Relaxed structures: R-3m BaNiF6(11-20) on P21/c HfO2(11-1)

3 cells of BaNiF6(11-20) on 2 of HfO2(11-1), with [0001] along [101]; the film is strained by +3.8% and −3.2% in the plane and −0.3% along its normal. The learned potential PET-MAD placed the film on the substrate, for up to three pairs of terminations. DFT then relaxed up to 6 Å on each side of the interface, with the rest of the substrate held and the rest of the film rigid, and the same atoms of each slab alone.

The interface (15 Ba, 90 F, 48 Hf, 15 Ni and 96 O atoms), relaxed in r2SCAN+rVV10:
264
Lattice="6.7011 0 0 -0.268 13.0119 0 0 0 50.4" pbc="T T F"
O 4.355 2.137 6.93
O 0.871 8.643 6.93
O 1.393 1.304 7.376
O 4.61 7.81 7.376
O 6.086 4.485 7.475
O 2.601 10.991 7.475
Hf 6.097 2.254 7.825
Hf 2.613 8.76 7.825
O 5.948 0.157 7.879
O 2.463 6.662 7.879
O 3.078 4.288 8.038
O 6.294 10.794 8.038
Hf 4.458 5.872 8.099
Hf 0.974 12.378 8.099
Hf 2.988 2.244 8.361
Hf 1.156 5.16 8.385
Hf 6.205 8.75 8.361
Hf 4.373 11.666 8.385
O 3.2 0.106 8.883
O 6.416 6.612 8.883
O 1.008 3.191 9.088
O 4.224 9.697 9.088
O 4.912 2.402 9.42
O 1.428 8.909 9.42
O 4.22 6.134 10.06
O 0.735 12.64 10.06
O 1.455 5.437 10.443
O 4.672 11.943 10.443
O 2.738 2.02 10.66
O 5.955 8.526 10.66
Hf 6.169 6.36 10.984
Hf 2.684 12.866 10.984
O 5.993 4.32 11.139
O 2.509 10.826 11.139
Hf 1.229 3.392 11.224
Hf 4.445 9.898 11.224
Hf 4.686 2.76 11.413
Hf 1.202 9.266 11.413
O 6.627 1.845 11.527
O 3.143 8.351 11.527
Hf 2.943 6.339 11.69
Hf 6.16 12.845 11.69
O 3.189 4.167 11.989
O 6.406 10.673 11.989
O 4.451 0.744 12.197
O 0.967 7.249 12.197
O 4.879 6.458 12.568
O 1.394 12.964 12.568
O 1.018 3.814 13.237
O 4.235 10.32 13.237
O 4.93 3.023 13.608
O 1.446 9.529 13.608
O 2.709 6.116 13.816
O 5.926 12.622 13.816
Hf 2.956 3.932 14.126
Hf 6.173 10.438 14.126
O 2.761 1.908 14.266
O 5.977 8.414 14.266
Hf 4.698 1.02 14.386
Hf 1.214 7.525 14.386
Hf 1.467 0.35 14.558
Hf 4.683 6.856 14.558
O -0.08 5.967 14.677
O 3.136 12.473 14.677
Hf 6.426 3.943 14.818
Hf 2.941 10.449 14.818
O -0.029 1.759 15.127
O 3.188 8.265 15.127
O 4.452 4.853 15.336
O 0.967 11.358 15.336
O 1.662 4.062 15.706
O 4.879 10.568 15.706
O 4.503 1.417 16.375
O 1.018 7.923 16.375
O 1.714 0.626 16.746
O 4.93 7.132 16.746
O 6.194 3.72 16.955
O 2.709 10.225 16.955
Hf 6.441 1.535 17.264
Hf 2.956 8.041 17.264
O 2.761 6.017 17.405
O 5.977 12.523 17.405
Hf 4.698 5.129 17.524
Hf 1.214 11.635 17.524
Hf 1.467 4.459 17.696
Hf 4.683 10.965 17.696
O 3.404 3.57 17.815
O -0.08 10.076 17.815
Hf 3.209 1.546 17.956
Hf 6.426 8.052 17.956
O -0.029 5.868 18.265
O 3.188 12.374 18.265
O 1.235 2.456 18.474
O 4.452 8.962 18.474
O 5.147 1.665 18.845
O 1.662 8.171 18.845
O 4.503 5.526 19.514
O 1.018 12.032 19.514
O 1.704 4.731 19.883
O 4.921 11.245 19.889
O 2.977 1.315 20.094
O 6.191 7.828 20.092
Hf 6.44 5.643 20.389
Hf 2.954 12.158 20.412
O 6.24 3.626 20.562
O 2.746 10.138 20.552
Hf 1.475 2.718 20.683
Hf 4.689 9.233 20.672
O 0.184 1.163 20.927
Hf 4.95 2.057 20.863
O 3.387 7.672 20.933
Hf 1.45 8.589 20.852
Hf 3.187 5.645 21.073
Hf 6.416 12.151 21.106
O 3.445 3.444 21.421
O -0.051 9.975 21.427
O 1.221 6.564 21.632
O 4.717 0.053 21.652
O 5.132 5.818 21.949
O 1.657 12.36 21.999
O 1.249 3.078 22.683
O 4.462 9.596 22.654
O 5.238 2.254 23.043
O 1.715 8.795 23.007
O 2.938 5.385 23.156
O 6.181 11.925 23.22
Hf 3.235 3.219 23.613
Hf 6.379 9.732 23.635
Hf 1.533 6.835 23.75
O 6.248 7.69 23.734
Hf 5.022 0.313 23.836
O 3.087 1.185 23.917
Hf 4.909 6.114 23.885
O 3.454 11.752 24.017
Hf 1.474 12.622 23.986
O 0.239 5.32 24.092
Hf 0.075 3.256 24.316
Hf 3.223 9.728 24.269
O 3.413 7.463 24.533
O 4.774 4.202 24.561
O 1.249 10.661 24.591
O 0.192 0.995 24.702
O 1.952 3.359 25.141
O 5.071 9.762 25.168
F 0.782 7.718 25.877
F 4.72 0.386 26.073
F 2.135 12.198 26.238
F 0.063 4.343 26.388
F 2.709 9.332 26.376
F 4.762 2.895 26.759
F 2.561 1.286 27.413
F 2.641 6.96 27.374
Ni 1.555 8.367 27.398
F 0.452 9.769 27.427
Ni 3.317 12.845 27.448
F 4.765 5.356 27.46
F 4.338 11.374 27.488
Ba 4.859 8.487 27.625
Ba 2.454 4.001 27.679
Ba -0.038 12.795 27.691
Ni 5.767 3.908 27.781
F 0.141 2.513 28.006
F 0.436 7.465 28.447
F 4.654 0.575 28.687
F 0.131 4.866 28.839
F 2.414 9.014 28.825
F 2.306 12.163 28.759
F 4.732 3.458 29.138
F 2.447 2.508 29.991
F 2.534 5.466 30.001
F 4.612 6.912 29.992
F 4.666 9.808 29.977
F 0.035 11.234 29.96
F 0.38 1.016 30.062
F 0.37 3.257 31.197
Ba 0.212 6.187 31.239
Ni 3.562 6.199 31.247
F 2.508 7.633 31.23
F 0.043 9.083 31.208
Ba 2.348 10.533 31.206
Ni 5.701 10.529 31.233
F 4.656 11.969 31.21
F 2.471 0.391 31.3
Ni 1.418 1.823 31.253
Ba 4.758 1.83 31.264
F 4.611 4.776 31.312
F 0.374 1.121 32.482
F 2.44 2.597 32.485
F 2.519 5.458 32.482
F 4.584 6.935 32.485
F 4.663 9.796 32.482
F 0.027 11.272 32.485
F 4.72 0.43 33.608
F 4.799 3.293 33.607
F 0.164 4.768 33.608
F 0.242 7.63 33.607
F 2.308 9.105 33.608
F 2.387 11.967 33.607
F 2.636 1.124 34.852
F 0.184 2.6 34.851
Ba 2.481 4.034 34.851
Ni 5.831 4.03 34.852
F 4.78 5.461 34.852
F 2.328 6.937 34.851
Ni 1.275 8.367 34.852
Ba 4.625 8.371 34.851
F 0.223 9.798 34.852
F 4.473 11.274 34.851
Ba 0.068 12.708 34.851
Ni 3.419 12.704 34.852
F 4.718 0.429 36.097
F 4.797 3.29 36.093
F 0.161 4.766 36.097
F 0.241 7.627 36.093
F 2.306 9.103 36.097
F 2.385 11.964 36.093
F 0.376 1.124 37.219
F 2.442 2.599 37.219
F 2.521 5.461 37.219
F 4.586 6.936 37.219
F 4.665 9.799 37.219
F 0.03 11.274 37.219
F 2.461 0.423 38.469
Ni 1.41 1.86 38.46
Ba 4.76 1.866 38.499
F 0.361 3.3 38.473
F 4.606 4.76 38.469
Ba 0.203 6.203 38.499
Ni 3.554 6.198 38.46
F 2.506 7.637 38.473
F 0.049 9.098 38.469
Ba 2.347 10.541 38.499
Ni 5.699 10.535 38.46
F 4.65 11.974 38.473
F 0.379 1.129 39.707
F 2.439 2.585 39.715
F 2.523 5.466 39.707
F 4.583 6.922 39.715
F 4.668 9.804 39.707
F 0.026 11.259 39.715
F 4.732 0.409 40.907
F 4.8 3.319 40.901
F 0.175 4.746 40.907
F 0.244 7.656 40.901
F 2.319 9.083 40.907
F 2.388 11.993 40.901
Ba 2.486 4.035 42.044
Ba 4.631 8.373 42.044
Ba 0.074 12.71 42.044
F 2.662 1.157 42.197
F 0.168 2.569 42.198
Ni 5.836 4.03 42.187
F 4.806 5.494 42.197
F 2.312 6.906 42.198
Ni 1.279 8.367 42.187
F 0.25 9.831 42.197
F 4.457 11.243 42.198
Ni 3.423 12.704 42.187
F 4.762 0.368 43.411
F 4.76 3.342 43.399
F 0.205 4.706 43.411
F 0.203 7.679 43.399
F 2.349 9.043 43.411
F 2.348 12.017 43.399

The strained slab of R-3m BaNiF6(11-20) alone (15 Ba, 90 F and 15 Ni atoms), relaxed in r2SCAN+rVV10:
120
Lattice="6.7011 0 0 -0.268 13.0119 0 0 0 30.24" pbc="T T F"
F 4.745 0.377 6.627
F 4.742 3.368 6.6
F 0.188 4.714 6.627
F 0.185 7.705 6.6
F 2.333 9.052 6.628
F 2.329 12.044 6.6
F 0.141 2.551 7.796
Ni 5.816 4.016 7.831
F 2.286 6.888 7.797
Ni 1.259 8.353 7.831
F 4.43 11.225 7.796
Ni 3.403 12.691 7.831
F 2.648 1.145 7.853
F 4.792 5.482 7.854
F 0.235 9.82 7.855
Ba 2.466 4.022 7.953
Ba 4.61 8.359 7.953
Ba 0.053 12.697 7.953
F 4.718 0.36 9.117
F 4.769 3.284 9.088
F 0.161 4.697 9.117
F 0.213 7.621 9.089
F 2.305 9.035 9.117
F 2.357 11.959 9.089
F 0.359 1.136 10.269
F 2.413 2.597 10.28
F 2.504 5.473 10.269
F 4.558 6.934 10.28
F 4.648 9.81 10.269
F 0.001 11.272 10.28
F 2.436 0.422 11.505
Ni 1.388 1.855 11.522
Ba 4.739 1.85 11.479
F 0.339 3.286 11.534
F 4.58 4.759 11.505
Ba 0.182 6.188 11.479
Ni 3.532 6.193 11.523
F 2.483 7.624 11.534
F 0.023 9.097 11.504
Ba 2.326 10.525 11.479
Ni 5.677 10.53 11.522
F 4.627 11.961 11.534
F 0.359 1.108 12.756
F 2.424 2.584 12.76
F 2.503 5.445 12.756
F 4.568 6.922 12.76
F 4.647 9.783 12.756
F 0.011 11.259 12.76
F 4.705 0.417 13.882
F 4.783 3.28 13.882
F 0.148 4.755 13.882
F 0.226 7.617 13.882
F 2.292 9.092 13.882
F 2.371 11.954 13.882
F 2.62 1.111 15.126
F 0.168 2.587 15.126
Ba 2.465 4.021 15.125
Ni 5.816 4.017 15.126
F 4.764 5.448 15.126
F 2.312 6.924 15.126
Ni 1.259 8.354 15.126
Ba 4.609 8.358 15.125
F 0.207 9.786 15.126
F 4.457 11.261 15.126
Ba 0.052 12.695 15.125
Ni 3.403 12.691 15.126
F 4.702 0.416 16.371
F 4.781 3.277 16.367
F 0.145 4.753 16.371
F 0.225 7.614 16.367
F 2.29 9.09 16.371
F 2.369 11.951 16.367
F 0.36 1.111 17.493
F 2.426 2.586 17.493
F 2.505 5.449 17.493
F 4.571 6.923 17.493
F 4.649 9.786 17.493
F 0.014 11.261 17.493
F 2.446 0.41 18.744
Ni 1.394 1.847 18.735
F 0.346 3.287 18.747
F 4.59 4.747 18.744
Ni 3.538 6.185 18.735
F 2.49 7.624 18.747
F 0.033 9.085 18.744
Ni 5.683 10.522 18.735
F 4.634 11.961 18.747
Ba 4.744 1.853 18.774
Ba 0.187 6.19 18.774
Ba 2.331 10.528 18.774
F 0.363 1.116 19.981
F 2.423 2.572 19.989
F 2.507 5.453 19.981
F 4.567 6.909 19.989
F 4.652 9.791 19.981
F 0.01 11.246 19.989
F 4.716 0.396 21.181
F 4.785 3.306 21.175
F 0.159 4.733 21.181
F 0.228 7.643 21.175
F 2.303 9.07 21.181
F 2.372 11.98 21.175
Ba 2.471 4.022 22.318
Ba 4.615 8.36 22.318
Ba 0.058 12.697 22.318
F 2.646 1.144 22.472
F 0.152 2.556 22.472
Ni 5.82 4.017 22.461
F 4.79 5.481 22.472
F 2.296 6.893 22.472
Ni 1.263 8.354 22.461
F 0.234 9.818 22.472
F 4.441 11.23 22.472
Ni 3.407 12.692 22.461
F 4.746 0.356 23.686
F 4.744 3.329 23.673
F 0.189 4.693 23.686
F 0.187 7.667 23.673
F 2.333 9.03 23.686
F 2.332 12.004 23.673
